Relaxed structures from a DFT study of interstitial C in SiC (P63mc); 4H polytype

They can include metastable forms, forms that only their symmetry keeps from distorting, and reference structures, such as a clean host or a free molecule. Many lattices were held, and may come from another functional. Learned potentials proposed many of the starting structures, and made any amorphous part.

A supercell with the defect (49 C and 48 Si atoms, net moment 2 μB), relaxed in r2SCAN:
97
Lattice="9.2337 5.3311 0 -9.2337 5.3311 0 0 5.3311 10.0772" pbc="T T T"
Si 0 0.008 0.015
Si 1.536 2.672 0
Si 4.617 2.667 0.001
Si -3.079 5.324 0.005
Si -0.001 5.329 0.013
Si 3.079 5.333 0
Si -1.541 7.998 0.004
Si 1.536 8.005 0.004
C 4.513 8.049 1.767
C -1.544 2.659 1.878
C 1.53 2.675 1.888
C -3.084 5.325 1.9
C -0.009 5.323 1.903
C 3.078 5.335 1.896
C 6.153 5.336 1.867
C -6.178 5.352 1.88
C -4.617 8.006 1.894
C -1.553 7.999 1.891
C 1.512 8.003 1.889
C -0.009 10.67 1.906
Si 6.054 7.163 2.306
Si -0.003 1.78 2.535
Si -1.549 4.419 2.534
Si 1.54 4.445 2.525
Si -4.647 4.457 2.497
Si 4.63 4.46 2.53
Si -6.16 7.124 2.517
Si -3.082 7.105 2.524
Si -0.017 7.102 2.521
Si 3.049 7.121 2.5
Si -1.544 9.776 2.531
Si 1.53 9.779 2.522
C 5.688 7.371 4.031
C -1.528 4.399 4.436
C 1.565 4.442 4.418
C -6.124 7.136 4.412
C -3.067 7.084 4.418
C -0.008 7.065 4.415
C 2.979 7.116 4.4
C -1.469 9.666 4.423
C -4.574 9.786 4.433
C 1.543 9.77 4.416
C 4.56 9.851 4.4
C 0.13 12.431 4.422
C 6.692 6.801 4.753
Si -3.084 5.306 5.038
Si 0.02 5.313 5.045
Si 3.096 5.352 5.036
Si -1.518 7.928 5.047
Si -7.627 8.011 5.044
Si -4.592 7.99 5.043
Si 1.487 7.995 5.039
Si 4.409 8.114 5.018
Si 0.022 10.65 5.043
Si 3.053 10.708 5.038
Si 7.926 8.009 5.16
Si -2.973 10.459 5.158
C 0.014 5.326 6.934
C -4.61 7.989 6.931
C -1.533 7.974 6.937
C 1.535 7.999 6.927
C 4.623 7.992 6.892
C -6.15 10.672 6.918
C 0.003 10.661 6.932
C 3.072 10.664 6.925
C 6.158 10.652 6.923
C 1.553 13.331 6.932
C -3.064 10.605 7.011
C -1.48 13.343 7.013
Si -6.155 8.895 7.542
Si 6.167 8.88 7.544
Si -4.609 11.542 7.549
Si 4.614 11.541 7.549
Si -1.531 6.205 7.561
Si 1.542 6.227 7.558
Si -3.07 8.845 7.6
Si -0.001 8.883 7.563
Si 3.076 8.887 7.557
Si -1.526 11.543 7.59
Si 1.54 11.555 7.566
Si 0.037 14.233 7.609
C -6.184 8.909 9.414
C 6.15 8.878 9.44
C 4.61 11.551 9.438
C -1.538 6.213 9.452
C 1.532 6.231 9.452
C -3.08 8.869 9.472
C -0.002 8.891 9.453
C 3.077 8.888 9.451
C -1.536 11.548 9.475
C -4.617 11.555 9.451
C 1.536 11.555 9.463
C 0.006 14.228 9.485
Si -4.664 8.015 10.014
Si -1.531 7.991 10.073
Si -6.165 10.674 10.067
Si 6.153 10.653 10.056

A supercell with the defect (49 C and 48 Si atoms, net moment 2 μB), relaxed in HSE06:
97
Lattice="9.2337 5.3311 0 -9.2337 5.3311 0 0 5.3311 10.0772" pbc="T T T"
Si 0.001 0.008 0.016
Si 1.536 2.672 -0.001
Si 4.617 2.667 0.001
Si -3.079 5.324 0.005
Si -0.001 5.329 0.013
Si 3.079 5.333 0
Si -1.541 7.998 0.003
Si 1.536 8.005 0.004
C 4.513 8.049 1.767
C -1.544 2.659 1.878
C 1.53 2.675 1.888
C -3.084 5.325 1.901
C -0.009 5.323 1.903
C 3.078 5.334 1.897
C 6.153 5.336 1.867
C -6.177 5.352 1.881
C -4.617 8.006 1.895
C -1.553 7.999 1.891
C 1.513 8.002 1.89
C -0.009 10.67 1.907
Si 6.055 7.162 2.303
Si -0.003 1.78 2.535
Si -1.549 4.419 2.533
Si 1.54 4.445 2.525
Si -4.646 4.456 2.498
Si 4.63 4.46 2.529
Si -6.16 7.124 2.517
Si -3.082 7.105 2.524
Si -0.017 7.103 2.521
Si 3.05 7.12 2.501
Si -1.544 9.776 2.531
Si 1.53 9.779 2.522
C 5.688 7.372 4.031
C -1.528 4.399 4.436
C 1.565 4.442 4.419
C -6.123 7.136 4.412
C -3.067 7.084 4.418
C -0.009 7.064 4.415
C 2.978 7.116 4.401
C -1.469 9.664 4.424
C -4.575 9.785 4.433
C 1.543 9.77 4.416
C 4.559 9.852 4.401
C 0.13 12.431 4.423
C 6.692 6.801 4.746
Si -3.084 5.306 5.038
Si 0.02 5.312 5.045
Si 3.095 5.352 5.035
Si -1.518 7.927 5.047
Si -7.626 8.011 5.045
Si -4.592 7.989 5.042
Si 1.485 7.995 5.039
Si 4.407 8.115 5.019
Si 0.02 10.651 5.043
Si 3.052 10.709 5.037
Si 7.927 8.009 5.16
Si -2.974 10.457 5.158
C 0.014 5.326 6.934
C -4.61 7.989 6.932
C -1.532 7.975 6.937
C 1.535 7.999 6.927
C 4.622 7.992 6.894
C -6.15 10.672 6.918
C 0.003 10.661 6.933
C 3.072 10.664 6.925
C 6.158 10.652 6.923
C 1.553 13.331 6.932
C -3.064 10.605 7.011
C -1.48 13.343 7.014
Si -6.155 8.896 7.542
Si 6.167 8.88 7.545
Si -4.609 11.542 7.549
Si 4.614 11.541 7.549
Si -1.531 6.204 7.561
Si 1.542 6.227 7.558
Si -3.07 8.845 7.601
Si -0.001 8.884 7.562
Si 3.076 8.887 7.557
Si -1.526 11.543 7.589
Si 1.54 11.555 7.566
Si 0.037 14.233 7.609
C -6.185 8.909 9.414
C 6.15 8.878 9.44
C 4.61 11.551 9.438
C -1.538 6.213 9.452
C 1.532 6.231 9.452
C -3.08 8.869 9.473
C -0.002 8.891 9.452
C 3.078 8.888 9.451
C -1.537 11.548 9.475
C -4.617 11.555 9.451
C 1.536 11.556 9.463
C 0.006 14.229 9.486
Si -4.664 8.016 10.012
Si -1.531 7.991 10.072
Si -6.165 10.674 10.067
Si 6.153 10.652 10.055

A supercell with the defect (49 C and 48 Si atoms, net moment 2 μB), relaxed in PBEsol:
97
Lattice="9.2337 5.3311 0 -9.2337 5.3311 0 0 5.3311 10.0772" pbc="T T T"
Si 1.536 2.672 0.001
Si 4.617 2.668 0.002
Si -9.233 5.339 0.016
Si -3.08 5.324 0.005
Si -0.001 5.33 0.013
Si 3.079 5.334 0.001
Si -1.542 7.998 0.003
Si 1.536 8.005 0.005
C 4.513 8.049 1.769
C -1.543 2.658 1.88
C 1.529 2.675 1.889
C -3.084 5.325 1.901
C -0.01 5.323 1.903
C 3.078 5.334 1.898
C 6.154 5.335 1.869
C -6.177 5.351 1.882
C -4.617 8.007 1.895
C -1.553 8 1.891
C 1.513 8.002 1.89
C -0.009 10.669 1.907
Si 6.057 7.161 2.306
Si -0.004 1.779 2.535
Si -1.55 4.419 2.533
Si 1.539 4.445 2.525
Si -4.644 4.455 2.499
Si 4.629 4.461 2.529
Si -6.16 7.124 2.517
Si -3.082 7.105 2.523
Si -0.017 7.103 2.52
Si 3.052 7.12 2.503
Si -1.544 9.777 2.531
Si 1.531 9.778 2.522
C 5.684 7.372 4.044
C -1.528 4.4 4.434
C 1.567 4.442 4.418
C -6.12 7.137 4.41
C -3.066 7.083 4.417
C -0.007 7.062 4.413
C 2.977 7.115 4.401
C -1.463 9.66 4.422
C -4.575 9.786 4.431
C 1.545 9.77 4.416
C 4.561 9.853 4.4
C 0.138 12.428 4.421
C 6.711 6.791 4.714
Si -3.083 5.305 5.037
Si 0.021 5.311 5.045
Si 3.097 5.352 5.035
Si -1.518 7.922 5.048
Si -7.622 8.013 5.046
Si -4.59 7.99 5.042
Si 1.483 7.996 5.041
Si 4.398 8.12 5.031
Si 0.021 10.651 5.043
Si 3.05 10.71 5.039
Si 7.936 8.014 5.155
Si -2.973 10.45 5.153
C 0.013 5.326 6.933
C -4.611 7.99 6.931
C -1.533 7.975 6.937
C 1.534 8 6.928
C 4.62 7.993 6.899
C -6.151 10.673 6.918
C 0.002 10.661 6.932
C 3.071 10.664 6.926
C 6.157 10.653 6.923
C 1.551 13.331 6.932
C -3.067 10.611 7.007
C -1.486 13.342 7.009
Si -6.156 8.897 7.542
Si 6.164 8.881 7.545
Si 4.614 11.542 7.549
Si -1.532 6.204 7.561
Si 1.541 6.227 7.559
Si -3.071 8.846 7.599
Si -0.003 8.884 7.563
Si 3.073 8.889 7.56
Si -4.612 11.544 7.55
Si -1.528 11.544 7.586
Si 1.539 11.556 7.567
Si 0.037 14.234 7.608
C -6.186 8.91 9.414
C 6.15 8.879 9.44
C 4.61 11.551 9.439
C -1.538 6.213 9.452
C 1.531 6.232 9.452
C -3.08 8.87 9.473
C -0.003 8.891 9.453
C 3.077 8.888 9.453
C -1.538 11.549 9.473
C -4.617 11.555 9.451
C 1.535 11.556 9.463
C 0.005 14.228 9.485
Si -4.664 8.015 10.011
Si -1.531 7.991 10.073
Si -6.165 10.673 10.068
Si 6.153 10.653 10.057

A supercell with the defect (49 C and 48 Si atoms, net moment 2 μB), relaxed in RPBE:
97
Lattice="9.2337 5.3311 0 -9.2337 5.3311 0 0 5.3311 10.0772" pbc="T T T"
Si 0 0.008 0.016
Si 1.536 2.672 0
Si 4.617 2.668 0.002
Si -3.08 5.324 0.005
Si -0.001 5.33 0.013
Si 3.079 5.333 0.001
Si -1.542 7.998 0.003
Si 1.536 8.005 0.005
C 4.511 8.05 1.767
C -1.543 2.658 1.88
C 1.529 2.675 1.888
C -3.084 5.325 1.901
C -0.01 5.323 1.903
C 3.078 5.334 1.897
C 6.154 5.335 1.868
C -6.177 5.352 1.881
C -4.617 8.007 1.895
C -1.553 8 1.891
C 1.513 8.002 1.89
C -0.009 10.67 1.907
Si 6.056 7.162 2.304
Si -0.004 1.779 2.535
Si -1.55 4.419 2.533
Si 1.539 4.445 2.525
Si -4.645 4.455 2.499
Si 4.63 4.461 2.53
Si -6.16 7.124 2.517
Si -3.082 7.105 2.523
Si -0.017 7.102 2.52
Si 3.051 7.12 2.502
Si -1.544 9.777 2.531
Si 1.53 9.778 2.522
C 5.684 7.373 4.04
C -1.528 4.399 4.434
C 1.567 4.442 4.418
C -6.12 7.137 4.41
C -3.066 7.083 4.417
C -0.008 7.062 4.413
C 2.977 7.114 4.4
C -1.464 9.66 4.421
C -4.575 9.786 4.431
C 1.544 9.77 4.416
C 4.561 9.854 4.4
C 0.138 12.429 4.42
C 6.709 6.792 4.725
Si -3.083 5.305 5.037
Si 0.021 5.31 5.044
Si 3.097 5.352 5.035
Si -1.518 7.923 5.048
Si -7.622 8.013 5.046
Si -4.59 7.99 5.042
Si 1.484 7.996 5.041
Si 4.4 8.119 5.029
Si 0.021 10.651 5.042
Si 3.05 10.71 5.039
Si 7.935 8.013 5.157
Si -2.973 10.45 5.155
C 0.013 5.326 6.933
C -4.611 7.99 6.931
C -1.533 7.975 6.937
C 1.534 8 6.928
C 4.621 7.992 6.898
C -6.15 10.673 6.918
C 0.001 10.661 6.932
C 3.071 10.664 6.926
C 6.158 10.653 6.923
C 1.551 13.33 6.932
C -3.067 10.609 7.009
C -1.485 13.343 7.012
Si -6.156 8.897 7.542
Si 6.165 8.881 7.546
Si 4.614 11.541 7.549
Si -1.532 6.204 7.561
Si 1.542 6.227 7.559
Si -3.071 8.846 7.599
Si -0.003 8.884 7.563
Si 3.074 8.888 7.559
Si -4.611 11.543 7.551
Si -1.527 11.544 7.587
Si 1.539 11.556 7.567
Si 0.037 14.234 7.609
C -6.186 8.91 9.414
C 6.15 8.879 9.44
C 4.61 11.551 9.438
C -1.538 6.213 9.452
C 1.531 6.232 9.452
C -3.08 8.869 9.473
C -0.003 8.891 9.452
C 3.077 8.888 9.452
C -1.537 11.549 9.474
C -4.617 11.556 9.452
C 1.535 11.556 9.463
C 0.005 14.228 9.486
Si -4.664 8.015 10.01
Si -1.531 7.991 10.073
Si -6.165 10.674 10.068
Si 6.153 10.653 10.056
